Relaxed structures from a DFT study of the reaction SiH3* → SiH2* + H* (decomposition of an adsorbed fragment; the group's H moves to a surface Si atom that is three or more bonds from its site, and its Si atom bonds to a surface Si atom that is two bonds from its site) at the two atoms of one dimer (Ge-SiH3 and Ge-H) on otherwise clean Si(001)-2×1

They can include metastable forms and reference structures, such as a clean host or a free molecule. Learned potentials proposed many of the starting structures, and made any amorphous part.

A slab (Ge2H36Si111), relaxed in r2SCAN+rVV10 with the first 64 atoms held:
149
Lattice="15.3748 0 0 0 15.3748 0 0 0 25" pbc="T T F"
H 1.922 0.789 6
H 5.766 0.789 6
H 9.609 0.789 6
H 13.453 0.789 6
H 1.922 3.055 6
H 5.766 3.055 6
H 9.609 3.055 6
H 13.453 3.055 6
H 1.922 4.633 6
H 5.766 4.633 6
H 9.609 4.633 6
H 13.453 4.633 6
H 1.922 6.899 6
H 5.766 6.899 6
H 9.609 6.899 6
H 13.453 6.899 6
H 1.922 8.476 6
H 5.766 8.476 6
H 9.609 8.476 6
H 13.453 8.476 6
H 1.922 10.742 6
H 5.766 10.742 6
H 9.609 10.742 6
H 13.453 10.742 6
H 1.922 12.32 6
H 5.766 12.32 6
H 9.609 12.32 6
H 13.453 12.32 6
H 1.922 14.586 6
H 5.766 14.586 6
H 9.609 14.586 6
H 13.453 14.586 6
Si 1.922 1.922 6.968
Si 5.766 1.922 6.968
Si 9.609 1.922 6.968
Si 13.453 1.922 6.968
Si 1.922 5.766 6.968
Si 5.766 5.766 6.968
Si 9.609 5.766 6.968
Si 13.453 5.766 6.968
Si 1.922 9.609 6.968
Si 5.766 9.609 6.968
Si 9.609 9.609 6.968
Si 13.453 9.609 6.968
Si 1.922 13.453 6.968
Si 5.766 13.453 6.968
Si 9.609 13.453 6.968
Si 13.453 13.453 6.968
Si 0 1.922 8.327
Si 3.844 1.922 8.327
Si 7.687 1.922 8.327
Si 11.531 1.922 8.327
Si 0 5.766 8.327
Si 3.844 5.766 8.327
Si 7.687 5.766 8.327
Si 11.531 5.766 8.327
Si 0 9.609 8.327
Si 3.844 9.609 8.327
Si 7.687 9.609 8.327
Si 11.531 9.609 8.327
Si 0 13.453 8.327
Si 3.844 13.453 8.327
Si 7.687 13.453 8.327
Si 11.531 13.453 8.327
Si 3.908 0 9.681
Si 7.674 0 9.686
Si 11.597 0 9.681
Si 15.358 0 9.687
Si 3.863 3.843 9.684
Si 7.631 3.844 9.688
Si 11.544 3.842 9.686
Si 15.314 3.841 9.679
Si 3.907 7.687 9.682
Si 7.661 7.687 9.68
Si 11.587 7.687 9.68
Si 15.357 7.687 9.686
Si 3.863 11.532 9.684
Si 7.631 11.531 9.688
Si 11.546 11.533 9.686
Si 15.315 11.533 9.679
Si 1.954 -0.001 10.94
Si 9.645 0 10.941
Si 1.892 3.843 10.938
Si 1.953 7.688 10.941
Si 9.628 7.686 10.932
Si 1.893 11.531 10.939
Si 9.584 3.848 10.96
Si 9.586 11.527 10.957
Si 5.793 0 11.139
Si 13.48 0 11.145
Si 5.739 3.844 11.141
Si 13.427 3.834 11.132
Si 5.789 7.687 11.145
Si 13.474 7.688 11.137
Si 5.739 11.531 11.141
Si 13.428 11.541 11.132
Si 1.921 1.922 12.266
Si 9.612 1.917 12.277
Si 1.921 5.764 12.266
Si 9.576 5.778 12.267
Si 1.923 9.61 12.269
Si 9.579 9.597 12.263
Si 1.922 13.452 12.266
Si 9.611 13.457 12.276
Si 5.761 1.919 12.548
Si 13.463 5.756 12.532
Si 13.464 9.619 12.532
Si 5.762 13.455 12.548
Si 13.449 1.921 12.555
Si 5.77 5.761 12.552
Si 5.77 9.614 12.551
Si 13.45 13.454 12.556
Si 3.735 1.816 13.803
Si 11.426 1.796 13.821
Si 0.105 2.029 13.802
Si 7.787 2.013 13.805
Si 0.105 5.652 13.799
Si 7.801 5.692 13.794
Si 11.425 5.78 13.755
Si 3.738 5.871 13.799
Si 3.741 9.505 13.801
Si 11.424 9.595 13.754
Si 0.106 9.722 13.801
Si 7.804 9.684 13.788
Si 0.107 13.345 13.803
Si 7.787 13.361 13.804
Si 3.736 13.56 13.803
Si 11.425 13.579 13.82
Si 0.991 0 14.536
Si 8.684 0 14.548
Si 2.85 3.845 14.536
Si 10.494 3.796 14.537
Si 0.982 7.687 14.528
Si 2.854 11.531 14.54
Si 10.491 11.58 14.537
Ge 8.274 7.69 15.041
Ge 10.764 7.688 15.052
Si 8.28 3.848 15.224
Si 8.277 11.525 15.225
Si 3.214 0 15.262
Si 10.909 0 15.292
Si 0.625 3.842 15.264
Si 3.203 7.687 15.251
Si 0.628 11.533 15.265
H 11.381 7.689 16.458
Si 7.492 7.737 17.284
H 6.027 7.981 17.277
H 7.776 6.438 17.941
H 8.174 8.826 18.026

A slab (Ge2H36Si111), relaxed in r2SCAN+rVV10 with the first 64 atoms held:
149
Lattice="15.3748 0 0 0 15.3748 0 0 0 25" pbc="T T F"
H 1.922 0.789 6
H 5.766 0.789 6
H 9.609 0.789 6
H 13.453 0.789 6
H 1.922 3.055 6
H 5.766 3.055 6
H 9.609 3.055 6
H 13.453 3.055 6
H 1.922 4.633 6
H 5.766 4.633 6
H 9.609 4.633 6
H 13.453 4.633 6
H 1.922 6.899 6
H 5.766 6.899 6
H 9.609 6.899 6
H 13.453 6.899 6
H 1.922 8.476 6
H 5.766 8.476 6
H 9.609 8.476 6
H 13.453 8.476 6
H 1.922 10.742 6
H 5.766 10.742 6
H 9.609 10.742 6
H 13.453 10.742 6
H 1.922 12.32 6
H 5.766 12.32 6
H 9.609 12.32 6
H 13.453 12.32 6
H 1.922 14.586 6
H 5.766 14.586 6
H 9.609 14.586 6
H 13.453 14.586 6
Si 1.922 1.922 6.968
Si 5.766 1.922 6.968
Si 9.609 1.922 6.968
Si 13.453 1.922 6.968
Si 1.922 5.766 6.968
Si 5.766 5.766 6.968
Si 9.609 5.766 6.968
Si 13.453 5.766 6.968
Si 1.922 9.609 6.968
Si 5.766 9.609 6.968
Si 9.609 9.609 6.968
Si 13.453 9.609 6.968
Si 1.922 13.453 6.968
Si 5.766 13.453 6.968
Si 9.609 13.453 6.968
Si 13.453 13.453 6.968
Si 0 1.922 8.327
Si 3.844 1.922 8.327
Si 7.687 1.922 8.327
Si 11.531 1.922 8.327
Si 0 5.766 8.327
Si 3.844 5.766 8.327
Si 7.687 5.766 8.327
Si 11.531 5.766 8.327
Si 0 9.609 8.327
Si 3.844 9.609 8.327
Si 7.687 9.609 8.327
Si 11.531 9.609 8.327
Si 0 13.453 8.327
Si 3.844 13.453 8.327
Si 7.687 13.453 8.327
Si 11.531 13.453 8.327
Si 3.907 0 9.681
Si 7.673 0 9.686
Si 11.596 0 9.681
Si 15.358 0 9.687
Si 3.862 3.843 9.684
Si 7.631 3.844 9.688
Si 11.545 3.842 9.686
Si 15.315 3.841 9.679
Si 3.907 7.687 9.682
Si 7.661 7.687 9.68
Si 11.587 7.687 9.68
Si 15.357 7.687 9.686
Si 3.863 11.532 9.684
Si 7.631 11.531 9.688
Si 11.546 11.533 9.686
Si 15.315 11.533 9.679
Si 1.954 0 10.94
Si 9.644 0 10.941
Si 1.892 3.843 10.939
Si 1.953 7.688 10.941
Si 9.628 7.687 10.932
Si 1.893 11.532 10.938
Si 9.584 3.849 10.959
Si 9.586 11.527 10.957
Si 5.793 0 11.139
Si 13.48 0 11.145
Si 5.738 3.844 11.142
Si 13.428 3.834 11.132
Si 5.789 7.687 11.145
Si 13.473 7.688 11.136
Si 5.738 11.531 11.141
Si 13.428 11.541 11.132
Si 1.92 1.922 12.267
Si 9.609 1.917 12.277
Si 1.921 5.764 12.266
Si 9.577 5.779 12.267
Si 1.922 9.611 12.267
Si 9.58 9.597 12.264
Si 1.919 13.452 12.266
Si 9.609 13.457 12.276
Si 5.761 1.919 12.547
Si 13.464 5.756 12.531
Si 13.464 9.62 12.531
Si 5.76 13.455 12.548
Si 13.449 1.921 12.555
Si 5.769 5.761 12.553
Si 5.77 9.614 12.552
Si 13.449 13.454 12.556
Si 3.734 1.815 13.803
Si 11.424 1.795 13.819
Si 0.105 2.026 13.804
Si 7.785 2.013 13.805
Si 0.105 5.653 13.8
Si 7.801 5.692 13.794
Si 11.425 5.781 13.755
Si 3.738 5.871 13.8
Si 3.739 9.504 13.8
Si 11.425 9.596 13.755
Si 0.106 9.723 13.8
Si 7.804 9.683 13.789
Si 0.106 13.344 13.804
Si 7.785 13.361 13.804
Si 3.734 13.56 13.803
Si 11.423 13.58 13.82
Si 2.851 3.845 14.538
Si 10.49 3.796 14.533
Si 0.981 7.687 14.529
Si 2.849 11.53 14.536
Si 10.489 11.58 14.535
Si 0.989 15.373 14.541
Si 8.677 -0.001 14.552
Ge 8.274 7.69 15.041
Ge 10.764 7.688 15.052
Si 8.279 3.848 15.226
Si 8.276 11.525 15.225
Si 3.213 0 15.261
Si 10.904 0 15.289
Si 0.625 3.842 15.262
Si 3.202 7.688 15.25
Si 0.624 11.531 15.268
H 11.38 7.689 16.458
Si 7.511 7.737 17.29
H 6.042 7.956 17.303
H 7.826 6.446 17.952
H 8.185 8.841 18.015

A slab (Ge2H36Si111), relaxed in r2SCAN+rVV10 with the first 64 atoms held:
149
Lattice="15.3748 0 0 0 15.3748 0 0 0 25" pbc="T T F"
H 1.922 0.789 6
H 5.766 0.789 6
H 9.609 0.789 6
H 13.453 0.789 6
H 1.922 3.055 6
H 5.766 3.055 6
H 9.609 3.055 6
H 13.453 3.055 6
H 1.922 4.633 6
H 5.766 4.633 6
H 9.609 4.633 6
H 13.453 4.633 6
H 1.922 6.899 6
H 5.766 6.899 6
H 9.609 6.899 6
H 13.453 6.899 6
H 1.922 8.476 6
H 5.766 8.476 6
H 9.609 8.476 6
H 13.453 8.476 6
H 1.922 10.742 6
H 5.766 10.742 6
H 9.609 10.742 6
H 13.453 10.742 6
H 1.922 12.32 6
H 5.766 12.32 6
H 9.609 12.32 6
H 13.453 12.32 6
H 1.922 14.586 6
H 5.766 14.586 6
H 9.609 14.586 6
H 13.453 14.586 6
Si 1.922 1.922 6.968
Si 5.766 1.922 6.968
Si 9.609 1.922 6.968
Si 13.453 1.922 6.968
Si 1.922 5.766 6.968
Si 5.766 5.766 6.968
Si 9.609 5.766 6.968
Si 13.453 5.766 6.968
Si 1.922 9.609 6.968
Si 5.766 9.609 6.968
Si 9.609 9.609 6.968
Si 13.453 9.609 6.968
Si 1.922 13.453 6.968
Si 5.766 13.453 6.968
Si 9.609 13.453 6.968
Si 13.453 13.453 6.968
Si 0 1.922 8.327
Si 3.844 1.922 8.327
Si 7.687 1.922 8.327
Si 11.531 1.922 8.327
Si 0 5.766 8.327
Si 3.844 5.766 8.327
Si 7.687 5.766 8.327
Si 11.531 5.766 8.327
Si 0 9.609 8.327
Si 3.844 9.609 8.327
Si 7.687 9.609 8.327
Si 11.531 9.609 8.327
Si 0 13.453 8.327
Si 3.844 13.453 8.327
Si 7.687 13.453 8.327
Si 11.531 13.453 8.327
Si 3.908 0 9.681
Si 7.674 0 9.686
Si 11.597 0 9.682
Si 15.358 0 9.687
Si 3.862 3.842 9.684
Si 7.631 3.844 9.688
Si 11.545 3.842 9.687
Si 15.314 3.842 9.679
Si 3.907 7.687 9.682
Si 7.661 7.687 9.679
Si 11.588 7.687 9.68
Si 15.357 7.687 9.686
Si 3.862 11.532 9.684
Si 7.632 11.531 9.687
Si 11.547 11.533 9.686
Si 15.314 11.533 9.679
Si 1.954 0 10.94
Si 9.645 0 10.942
Si 1.892 3.843 10.939
Si 1.953 7.687 10.941
Si 9.629 7.687 10.93
Si 1.892 11.531 10.939
Si 9.585 3.848 10.959
Si 9.587 11.528 10.956
Si 5.794 0 11.139
Si 13.48 0 11.145
Si 5.738 3.843 11.14
Si 13.427 3.835 11.134
Si 5.789 7.687 11.144
Si 13.474 7.688 11.137
Si 5.738 11.532 11.139
Si 13.428 11.54 11.134
Si 1.922 1.922 12.267
Si 9.61 1.917 12.278
Si 1.922 5.764 12.266
Si 9.577 5.779 12.265
Si 1.923 9.61 12.268
Si 9.58 9.597 12.261
Si 1.922 13.452 12.266
Si 9.61 13.457 12.277
Si 5.762 1.92 12.547
Si 5.77 5.76 12.549
Si 13.464 5.758 12.535
Si 5.77 9.615 12.548
Si 13.464 9.617 12.535
Si 5.762 13.455 12.547
Si 13.45 1.921 12.556
Si 13.45 13.454 12.557
Si 3.736 1.816 13.803
Si 11.425 1.795 13.821
Si 0.107 2.028 13.803
Si 7.786 2.015 13.807
Si 0.108 5.653 13.802
Si 7.801 5.693 13.788
Si 11.422 5.784 13.757
Si 3.74 5.871 13.798
Si 3.742 9.505 13.799
Si 11.422 9.592 13.757
Si 0.108 9.719 13.802
Si 7.804 9.684 13.782
Si 0.107 13.345 13.803
Si 7.786 13.359 13.806
Si 3.736 13.561 13.803
Si 11.425 13.58 13.821
Si 0.994 -0.001 14.536
Si 8.679 0 14.549
Si 2.854 3.846 14.539
Si 10.492 3.796 14.534
Si 0.99 7.686 14.533
Si 2.855 11.531 14.538
Si 10.491 11.579 14.535
Ge 8.259 7.691 15.039
Ge 10.75 7.688 15.059
Si 8.28 3.853 15.224
Si 8.278 11.52 15.225
Si 3.216 0.001 15.262
Si 10.904 0 15.292
Si 0.628 3.841 15.265
Si 3.215 7.688 15.253
Si 0.629 11.532 15.265
H 11.365 7.69 16.465
Si 7.337 7.738 17.237
H 6.341 8.836 17.305
H 6.666 6.444 17.514
H 8.396 7.971 18.251

A slab (Ge2H36Si111), relaxed in r2SCAN+rVV10 with the first 64 atoms held:
149
Lattice="15.3748 0 0 0 15.3748 0 0 0 25" pbc="T T F"
H 1.922 0.789 6
H 5.766 0.789 6
H 9.609 0.789 6
H 13.453 0.789 6
H 1.922 3.055 6
H 5.766 3.055 6
H 9.609 3.055 6
H 13.453 3.055 6
H 1.922 4.633 6
H 5.766 4.633 6
H 9.609 4.633 6
H 13.453 4.633 6
H 1.922 6.899 6
H 5.766 6.899 6
H 9.609 6.899 6
H 13.453 6.899 6
H 1.922 8.476 6
H 5.766 8.476 6
H 9.609 8.476 6
H 13.453 8.476 6
H 1.922 10.742 6
H 5.766 10.742 6
H 9.609 10.742 6
H 13.453 10.742 6
H 1.922 12.32 6
H 5.766 12.32 6
H 9.609 12.32 6
H 13.453 12.32 6
H 1.922 14.586 6
H 5.766 14.586 6
H 9.609 14.586 6
H 13.453 14.586 6
Si 1.922 1.922 6.968
Si 5.766 1.922 6.968
Si 9.609 1.922 6.968
Si 13.453 1.922 6.968
Si 1.922 5.766 6.968
Si 5.766 5.766 6.968
Si 9.609 5.766 6.968
Si 13.453 5.766 6.968
Si 1.922 9.609 6.968
Si 5.766 9.609 6.968
Si 9.609 9.609 6.968
Si 13.453 9.609 6.968
Si 1.922 13.453 6.968
Si 5.766 13.453 6.968
Si 9.609 13.453 6.968
Si 13.453 13.453 6.968
Si 0 1.922 8.327
Si 3.844 1.922 8.327
Si 7.687 1.922 8.327
Si 11.531 1.922 8.327
Si 0 5.766 8.327
Si 3.844 5.766 8.327
Si 7.687 5.766 8.327
Si 11.531 5.766 8.327
Si 0 9.609 8.327
Si 3.844 9.609 8.327
Si 7.687 9.609 8.327
Si 11.531 9.609 8.327
Si 0 13.453 8.327
Si 3.844 13.453 8.327
Si 7.687 13.453 8.327
Si 11.531 13.453 8.327
Si 3.902 0.004 9.687
Si 7.655 0.004 9.687
Si 11.543 0.007 9.711
Si 15.332 0.001 9.699
Si 3.876 3.839 9.688
Si 7.666 3.835 9.685
Si 11.58 3.829 9.657
Si 15.335 3.843 9.678
Si 3.891 7.693 9.663
Si 7.665 7.69 9.665
Si 11.585 7.701 9.671
Si 15.33 7.69 9.685
Si 3.878 11.527 9.703
Si 7.655 11.531 9.693
Si 11.537 11.525 9.691
Si 15.317 11.529 9.682
Si 1.943 0.001 10.94
Si 9.645 3.8 10.925
Si 1.935 7.685 10.918
Si 9.627 7.712 10.913
Si 9.578 0.036 10.999
Si 1.907 3.845 10.957
Si 1.895 11.534 10.954
Si 9.591 11.507 10.998
Si 5.765 3.807 11.121
Si 13.451 3.828 11.111
Si 5.774 7.698 11.092
Si 13.426 11.538 11.126
Si 5.784 0.017 11.152
Si 13.441 0.007 11.162
Si 13.453 7.691 11.15
Si 5.776 11.544 11.154
Si 9.743 5.761 12.123
Si 1.924 1.919 12.281
Si 1.941 5.792 12.275
Si 1.907 9.584 12.263
Si 9.59 9.569 12.331
Si 1.917 13.458 12.283
Si 9.589 13.456 12.282
Si 9.57 1.953 12.366
Si 5.811 5.76 12.44
Si 13.427 5.738 12.51
Si 5.808 9.598 12.531
Si 13.39 9.629 12.543
Si 5.813 1.926 12.599
Si 13.419 1.938 12.561
Si 13.422 13.447 12.553
Si 5.782 13.472 12.563
Si 7.906 5.727 13.48
Si 11.422 5.656 13.749
Si 3.823 5.788 13.744
Si 3.773 9.587 13.742
Si 3.758 1.799 13.8
Si 0.089 2.022 13.79
Si 0.067 5.626 13.764
Si 0.051 9.729 13.771
Si 11.38 9.675 13.836
Si 0.081 13.355 13.797
Si 11.395 13.38 13.807
Si 3.75 13.588 13.812
Si 7.794 13.588 13.835
Si 7.805 1.959 13.943
Si 11.419 2.075 13.862
Si 7.767 9.499 13.894
Si 0.974 0 14.538
Si 2.864 3.811 14.53
Si 0.771 7.676 14.548
Si 2.841 11.576 14.527
Si 10.545 0.048 14.559
Si 8.671 11.553 14.578
Si 8.477 4.022 14.99
Ge 10.905 7.628 14.992
Si 3.121 7.681 14.956
Ge 8.413 7.451 15.068
Si 0.639 3.839 15.234
Si 0.62 11.529 15.231
Si 10.888 11.542 15.221
Si 3.198 0.011 15.271
Si 8.33 0.038 15.263
Si 10.896 3.918 15.262
H 6.089 5.69 16.356
H 11.442 7.586 16.433
H 3.481 7.689 16.401
Si 7.577 5.648 16.511
H 7.88 5.67 17.971

A slab (Ge2H36Si111), relaxed in r2SCAN+rVV10 with the first 64 atoms held:
149
Lattice="15.3748 0 0 0 15.3748 0 0 0 25" pbc="T T F"
H 1.922 0.789 6
H 5.766 0.789 6
H 9.609 0.789 6
H 13.453 0.789 6
H 1.922 3.055 6
H 5.766 3.055 6
H 9.609 3.055 6
H 13.453 3.055 6
H 1.922 4.633 6
H 5.766 4.633 6
H 9.609 4.633 6
H 13.453 4.633 6
H 1.922 6.899 6
H 5.766 6.899 6
H 9.609 6.899 6
H 13.453 6.899 6
H 1.922 8.476 6
H 5.766 8.476 6
H 9.609 8.476 6
H 13.453 8.476 6
H 1.922 10.742 6
H 5.766 10.742 6
H 9.609 10.742 6
H 13.453 10.742 6
H 1.922 12.32 6
H 5.766 12.32 6
H 9.609 12.32 6
H 13.453 12.32 6
H 1.922 14.586 6
H 5.766 14.586 6
H 9.609 14.586 6
H 13.453 14.586 6
Si 1.922 1.922 6.968
Si 5.766 1.922 6.968
Si 9.609 1.922 6.968
Si 13.453 1.922 6.968
Si 1.922 5.766 6.968
Si 5.766 5.766 6.968
Si 9.609 5.766 6.968
Si 13.453 5.766 6.968
Si 1.922 9.609 6.968
Si 5.766 9.609 6.968
Si 9.609 9.609 6.968
Si 13.453 9.609 6.968
Si 1.922 13.453 6.968
Si 5.766 13.453 6.968
Si 9.609 13.453 6.968
Si 13.453 13.453 6.968
Si 0 1.922 8.327
Si 3.844 1.922 8.327
Si 7.687 1.922 8.327
Si 11.531 1.922 8.327
Si 0 5.766 8.327
Si 3.844 5.766 8.327
Si 7.687 5.766 8.327
Si 11.531 5.766 8.327
Si 0 9.609 8.327
Si 3.844 9.609 8.327
Si 7.687 9.609 8.327
Si 11.531 9.609 8.327
Si 0 13.453 8.327
Si 3.844 13.453 8.327
Si 7.687 13.453 8.327
Si 11.531 13.453 8.327
Si 3.895 0.003 9.682
Si 7.648 0.005 9.688
Si 11.547 0.007 9.708
Si 15.34 -0.001 9.693
Si 3.872 3.834 9.68
Si 7.656 3.837 9.683
Si 11.589 3.831 9.659
Si 15.347 3.841 9.676
Si 3.875 7.694 9.665
Si 7.654 7.689 9.668
Si 11.589 7.701 9.674
Si 15.337 7.691 9.684
Si 3.874 11.531 9.699
Si 7.653 11.531 9.699
Si 11.547 11.524 9.697
Si 15.326 11.53 9.686
Si 1.941 -0.001 10.942
Si 9.642 3.811 10.912
Si 1.928 7.689 10.935
Si 9.622 7.722 10.907
Si 9.579 0.027 10.994
Si 1.918 3.846 10.958
Si 1.904 11.53 10.96
Si 9.596 11.508 10.998
Si 5.773 0.009 11.149
Si 5.754 3.811 11.12
Si 13.463 3.838 11.11
Si 5.758 7.702 11.094
Si 13.461 7.701 11.149
Si 13.437 11.528 11.138
Si 5.768 11.54 11.157
Si 13.447 15.37 11.152
Si 9.715 5.767 12.123
Si 1.923 1.917 12.274
Si 9.546 1.963 12.341
Si 1.914 5.779 12.268
Si 1.878 9.597 12.27
Si 9.585 9.571 12.337
Si 1.917 13.459 12.28
Si 9.587 13.457 12.293
Si 5.757 5.764 12.443
Si 13.461 1.932 12.537
Si 13.499 5.749 12.51
Si 5.767 9.596 12.542
Si 5.773 1.92 12.589
Si 13.428 9.624 12.569
Si 13.437 13.445 12.556
Si 5.758 13.468 12.567
Si 7.864 5.746 13.469
Si 11.463 5.75 13.696
Si 3.733 1.795 13.815
Si 0.104 2.022 13.802
Si 11.436 1.974 13.799
Si 0.126 5.694 13.786
Si 3.769 5.801 13.755
Si 3.728 9.572 13.754
Si 0.093 9.676 13.798
Si 11.39 9.675 13.826
Si 0.091 13.353 13.807
Si 11.408 13.357 13.817
Si 3.73 13.582 13.822
Si 7.778 13.574 13.832
Si 7.773 1.921 13.917
Si 7.744 9.506 13.885
Si 2.826 3.811 14.524
Si 2.813 11.569 14.531
Si 0.979 15.372 14.546
Si 8.666 11.546 14.581
Si 10.5 15.367 14.565
Si 10.738 3.904 14.919
Si 0.674 7.684 14.892
Si 8.348 4.01 14.974
Si 3.057 7.683 14.996
Ge 10.883 7.652 15.009
Ge 8.396 7.459 15.06
Si 0.615 3.855 15.223
Si 0.603 11.519 15.224
Si 10.884 11.525 15.226
Si 3.201 0.004 15.29
Si 8.291 0.025 15.272
H 6.089 5.699 16.421
H 11.431 7.573 16.442
H 3.613 7.688 16.378
Si 7.578 5.673 16.527
H 7.941 5.654 17.972

A slab (Ge2H36Si111), relaxed in r2SCAN+rVV10 with the first 64 atoms held:
149
Lattice="15.3748 0 0 0 15.3748 0 0 0 25" pbc="T T F"
H 1.922 0.789 6
H 5.766 0.789 6
H 9.609 0.789 6
H 13.453 0.789 6
H 1.922 3.055 6
H 5.766 3.055 6
H 9.609 3.055 6
H 13.453 3.055 6
H 1.922 4.633 6
H 5.766 4.633 6
H 9.609 4.633 6
H 13.453 4.633 6
H 1.922 6.899 6
H 5.766 6.899 6
H 9.609 6.899 6
H 13.453 6.899 6
H 1.922 8.476 6
H 5.766 8.476 6
H 9.609 8.476 6
H 13.453 8.476 6
H 1.922 10.742 6
H 5.766 10.742 6
H 9.609 10.742 6
H 13.453 10.742 6
H 1.922 12.32 6
H 5.766 12.32 6
H 9.609 12.32 6
H 13.453 12.32 6
H 1.922 14.586 6
H 5.766 14.586 6
H 9.609 14.586 6
H 13.453 14.586 6
Si 1.922 1.922 6.968
Si 5.766 1.922 6.968
Si 9.609 1.922 6.968
Si 13.453 1.922 6.968
Si 1.922 5.766 6.968
Si 5.766 5.766 6.968
Si 9.609 5.766 6.968
Si 13.453 5.766 6.968
Si 1.922 9.609 6.968
Si 5.766 9.609 6.968
Si 9.609 9.609 6.968
Si 13.453 9.609 6.968
Si 1.922 13.453 6.968
Si 5.766 13.453 6.968
Si 9.609 13.453 6.968
Si 13.453 13.453 6.968
Si 0 1.922 8.327
Si 3.844 1.922 8.327
Si 7.687 1.922 8.327
Si 11.531 1.922 8.327
Si 0 5.766 8.327
Si 3.844 5.766 8.327
Si 7.687 5.766 8.327
Si 11.531 5.766 8.327
Si 0 9.609 8.327
Si 3.844 9.609 8.327
Si 7.687 9.609 8.327
Si 11.531 9.609 8.327
Si 0 13.453 8.327
Si 3.844 13.453 8.327
Si 7.687 13.453 8.327
Si 11.531 13.453 8.327
Si 3.902 -0.001 9.682
Si 15.345 0.003 9.69
Si 3.876 3.845 9.699
Si 7.65 3.844 9.707
Si 15.316 3.844 9.68
Si 11.54 3.851 9.7
Si 3.888 7.68 9.664
Si 7.658 7.685 9.671
Si 11.591 7.674 9.676
Si 15.355 7.684 9.684
Si 3.868 11.54 9.674
Si 7.639 11.536 9.678
Si 11.582 11.543 9.657
Si 15.339 11.535 9.666
Si 7.664 15.366 9.698
Si 11.549 15.366 9.716
Si 1.945 0.006 10.939
Si 1.894 3.844 10.94
Si 9.629 7.62 10.917
Si 1.948 7.683 10.939
Si 1.908 11.533 10.937
Si 9.625 11.555 10.899
Si 9.594 3.85 11.009
Si 9.596 15.354 11.029
Si 5.781 0.006 11.148
Si 13.458 0.022 11.149
Si 13.433 3.85 11.136
Si 5.765 7.664 11.102
Si 13.476 7.668 11.136
Si 13.458 11.543 11.102
Si 5.741 11.558 11.124
Si 5.76 3.845 11.17
Si 9.68 9.597 12.105
Si 1.916 1.925 12.273
Si 9.581 1.92 12.343
Si 1.911 5.765 12.271
Si 1.941 9.61 12.26
Si 1.92 13.455 12.259
Si 9.575 5.782 12.35
Si 5.725 9.603 12.448
Si 9.534 13.377 12.36
Si 13.52 9.625 12.485
Si 13.493 13.453 12.52
Si 5.777 1.917 12.576
Si 13.436 1.941 12.565
Si 5.767 5.785 12.571
Si 13.426 5.758 12.565
Si 5.758 13.461 12.568
Si 7.832 9.614 13.466
Si 11.478 9.587 13.656
Si 3.734 1.818 13.804
Si 0.096 2.041 13.806
Si 11.424 2.082 13.849
Si 0.091 5.654 13.804
Si 11.393 5.693 13.817
Si 3.729 5.878 13.799
Si 3.756 9.502 13.796
Si 0.131 9.719 13.791
Si 0.121 13.344 13.804
Si 11.491 13.507 13.811
Si 3.726 13.573 13.801
Si 7.79 1.9 13.851
Si 7.763 5.792 13.887
Si 7.736 13.479 13.911
Si 0.979 0.013 14.537
Si 2.854 3.848 14.541
Si 0.989 7.679 14.529
Si 2.865 11.533 14.526
Si 10.591 11.526 14.53
Si 10.475 0.084 14.572
Ge 10.845 7.719 15.001
Ge 8.359 7.881 15.032
Si 8.267 11.378 14.963
Si 8.425 3.844 15.058
Si 8.261 0.008 15.22
Si 10.846 3.888 15.246
Si 3.199 0.008 15.263
Si 0.629 3.849 15.266
Si 3.214 7.692 15.257
Si 0.641 11.527 15.263
H 7.808 3.829 16.418
H 11.421 7.846 16.42
H 6.15 9.696 16.525
Si 7.642 9.666 16.539
H 8.105 9.717 17.954
